Relaxed point defects in Ag2SnTe3 (Cc)

Each is one defect in a periodic cell, named by the atoms that it adds and removes. Nearby atoms may have rearranged, and its site needn't be the most stable one. Unless it was free, the lattice is the bulk crystal's, which may come from another functional.

One Ag vacancy (Ag19Sn10Te30), relaxed in r2SCAN:
59
Lattice="-10.4068 0 7.3885 -9.2035 6.8761 -7.5367 -18.4071 0 -15.0734" pbc="T T T"
Te -28.976 5.742 -18.821
Sn -26.319 5.707 -18.062
Ag -22.374 3.387 -17.869
Te -34.021 5.708 -15.243
Te -26.21 5.706 -15.182
Te -22.287 3.426 -15.094
Te -18.47 1.168 -15.047
Ag -27.609 3.446 -14.222
Ag -31.335 5.702 -14.144
Ag -23.523 5.731 -14.139
Ag -19.737 3.431 -13.976
Te -23.49 1.148 -11.421
Te -27.542 3.474 -11.448
Te -31.565 5.737 -11.38
Te -23.684 5.686 -11.352
Te -15.856 1.243 -11.344
Te -19.392 3.59 -11.255
Te -15.934 5.454 -11.108
Sn -28.916 5.721 -10.592
Sn -21.034 5.672 -10.581
Sn -13.273 5.701 -10.5
Ag -13.189 1.211 -10.352
Ag -20.739 1.342 -10.388
Ag -24.944 3.36 -10.433
Te -17.052 3.328 -7.957
Te -24.907 3.411 -7.658
Te -28.768 5.706 -7.716
Te -20.851 5.739 -7.697
Te -21.034 1.17 -7.601
Te -13.049 5.736 -7.615
Te -13.238 1.227 -7.544
Sn -26.249 1.148 -6.805
Sn -18.382 1.215 -6.822
Sn -10.597 1.165 -6.746
Ag -22.282 3.511 -6.711
Ag -14.616 3.556 -6.688
Ag -18.039 5.537 -6.659
Ag -26.108 5.648 -6.469
Ag -10.373 5.701 -6.516
Te -18.256 1.151 -3.929
Te -10.432 1.16 -3.875
Te -14.441 3.437 -3.913
Te -22.259 3.468 -3.929
Te -18.382 5.707 -3.895
Te -6.562 3.426 -3.802
Ag -19.658 3.404 -2.956
Sn -15.756 5.704 -3.046
Ag -11.843 3.402 -2.924
Ag -7.702 1.065 -2.847
Ag -15.585 1.153 -2.802
Te -19.613 3.411 -0.179
Te -11.799 3.404 -0.141
Te -15.792 1.088 -0.03
Te -7.908 1.139 -0.036
Sn -13.134 1.14 0.712
Sn -5.276 1.179 0.774
Ag -17.013 3.459 0.808
Te -12.991 1.136 3.587
Ag -10.299 1.17 4.642
